Relaxed surfaces of TiSc3Ta4C8 (R-3m)

Miller indices refer to the conventional cell with roughly a = 6.3 Å, c = 15.8 Å. A slab's termination, or an adsorbate's site, needn't be the most stable one. Unless it was free, the lattice is the bulk crystal's, which may come from another functional.

A (01-12) slab (16 C, 6 Sc, 8 Ta and 2 Ti atoms), relaxed in r2SCAN with the first 16 atoms held:
32
Lattice="6.3493 0 0 0 6.3852 0 0 0 21.7417" pbc="T T F"
C 0 3.115 6.16
Sc 1.589 4.809 6.243
Sc 4.761 4.809 6.243
C 0 0.104 6.28
C 3.175 0.115 6.267
C 3.175 3.139 6.274
Ta 1.585 1.639 6.389
Ta 4.764 1.639 6.389
Ta 0 0.036 8.5
Ta 3.175 0.036 8.5
C 1.614 1.602 8.46
C 4.736 1.602 8.46
Sc 0 3.228 8.5
Ti 3.175 3.228 8.5
C 1.614 4.855 8.54
C 4.736 4.855 8.54
Sc 1.595 1.645 10.725
Sc 4.754 1.645 10.725
Ta 1.599 4.872 10.729
Ta 4.75 4.872 10.729
C 3.175 6.378 10.707
C 0 0.009 10.759
C 0 3.311 10.808
C 3.175 3.303 10.769
Ti 0 0.075 12.852
Ta 0 3.254 12.868
Ta 3.175 3.257 12.85
Sc 3.175 0.082 13.046
C 1.554 4.831 12.981
C 4.796 4.831 12.981
C 1.557 1.731 13.057
C 4.792 1.731 13.057

A (01-12) slab with H added as an adsorbate (16 C, 1 H, 6 Sc, 8 Ta and 2 Ti atoms), relaxed in r2SCAN with the first 16 atoms held:
33
Lattice="6.3493 0 0 0 6.3852 0 0 0 21.7417" pbc="T T F"
Sc 3.175 0.072 6.201
C 1.556 1.722 6.177
C 4.794 1.722 6.177
C 1.553 4.819 6.254
C 4.796 4.819 6.254
Ti 0 0.067 6.389
Ta 0 3.244 6.36
Ta 3.175 3.247 6.387
C 0 3.316 8.442
Sc 1.587 1.65 8.491
Sc 4.762 1.65 8.491
C 3.175 3.303 8.488
Ta 1.587 4.843 8.491
Ta 4.762 4.843 8.491
C 0 6.383 8.493
C 3.175 6.369 8.54
Sc 0 3.252 10.727
Ti 3.175 3.26 10.701
C 1.619 4.839 10.714
C 4.73 4.839 10.714
Ta 0 6.381 10.716
Ta 3.175 6.379 10.679
C 1.609 1.602 10.787
C 4.74 1.602 10.787
Ta 1.626 1.585 12.822
Ta 4.724 1.585 12.822
C 0 0.091 12.95
C 3.175 0.099 12.991
C 3.175 3.119 12.969
Sc 1.61 4.807 12.98
Sc 4.74 4.807 12.98
C 0 3.12 13.168
H 0.001 3.586 14.188

A (01-12) slab with H added as an adsorbate (16 C, 1 H, 6 Sc, 8 Ta and 2 Ti atoms), relaxed in r2SCAN with the first 16 atoms held:
33
Lattice="6.3493 0 0 0 6.3852 0 0 0 21.7417" pbc="T T F"
C 0 3.115 6.16
Sc 1.589 4.809 6.243
Sc 4.761 4.809 6.243
C 0 0.104 6.28
C 3.175 0.115 6.267
C 3.175 3.139 6.274
Ta 1.585 1.639 6.389
Ta 4.764 1.639 6.389
Ta 0 0.036 8.5
Ta 3.175 0.036 8.5
C 1.614 1.602 8.46
C 4.736 1.602 8.46
Sc 0 3.228 8.5
Ti 3.175 3.228 8.5
C 1.614 4.855 8.54
C 4.736 4.855 8.54
C 3.174 0 10.718
Sc 1.597 1.632 10.746
Sc 4.753 1.645 10.72
Ta 1.599 4.874 10.719
Ta 4.745 4.875 10.695
C 6.345 0.009 10.768
C 0.006 3.304 10.818
C 3.175 3.301 10.779
Ti 6.315 0.027 12.832
Ta 3.225 3.307 12.841
Ta 6.323 3.292 12.848
Sc 3.189 0.083 13.015
C 1.544 4.842 12.984
C 4.793 4.84 12.997
C 1.553 1.725 13.138
C 4.78 1.756 13.06
H 1.573 1.364 14.197

A (01-12) slab with Cl added as an adsorbate (16 C, 1 Cl, 6 Sc, 8 Ta and 2 Ti atoms), relaxed in r2SCAN with the first 16 atoms held:
33
Lattice="6.3493 0 0 0 6.3852 0 0 0 21.7417" pbc="T T F"
Sc 3.175 0.072 6.201
C 1.556 1.722 6.177
C 4.794 1.722 6.177
C 1.553 4.819 6.254
C 4.796 4.819 6.254
Ti 0 0.067 6.389
Ta 0 3.244 6.36
Ta 3.175 3.247 6.387
C 0 3.316 8.442
Sc 1.587 1.65 8.491
Sc 4.762 1.65 8.491
C 3.175 3.303 8.488
Ta 1.587 4.843 8.491
Ta 4.762 4.843 8.491
C 0 6.383 8.493
C 3.175 6.369 8.54
Sc 0 3.254 10.745
Ti 3.175 3.273 10.747
C 1.616 4.85 10.709
C 4.733 4.85 10.709
C 1.594 1.603 10.764
C 4.755 1.603 10.764
Ta 0 6.377 10.772
Ta 3.175 6.365 10.751
Ta 1.586 1.642 12.824
Ta 4.764 1.642 12.824
C 3.175 3.089 12.817
C 0 0.089 12.924
C 3.175 0.186 12.884
C 0 3.118 13.09
Sc 1.63 4.802 13.182
Sc 4.719 4.802 13.182
Cl 3.175 4.793 15.283

A (01-12) slab with Cl added as an adsorbate (16 C, 1 Cl, 6 Sc, 8 Ta and 2 Ti atoms), relaxed in r2SCAN with the first 16 atoms held:
33
Lattice="6.3493 0 0 0 6.3852 0 0 0 21.7417" pbc="T T F"
C 0 3.115 6.16
Sc 1.589 4.809 6.243
Sc 4.761 4.809 6.243
C 0 0.104 6.28
C 3.175 0.115 6.267
C 3.175 3.139 6.274
Ta 1.585 1.639 6.389
Ta 4.764 1.639 6.389
Ta 0 0.036 8.5
Ta 3.175 0.036 8.5
C 1.614 1.602 8.46
C 4.736 1.602 8.46
Sc 0 3.228 8.5
Ti 3.175 3.228 8.5
C 1.614 4.855 8.54
C 4.736 4.855 8.54
C 0 0.013 10.731
Sc 1.608 1.652 10.738
Sc 4.741 1.652 10.738
Ta 1.623 4.844 10.75
Ta 4.727 4.844 10.75
C 3.175 6.371 10.705
C 0 3.299 10.8
C 3.175 3.314 10.756
Ti 0 0.049 12.818
Ta 0 3.251 12.861
C 1.505 4.863 12.931
C 4.846 4.864 12.931
C 1.561 1.734 13.047
C 4.79 1.733 13.046
Sc 3.175 0.067 13.093
Ta 3.174 3.226 13.071
Cl 3.176 3.625 15.434
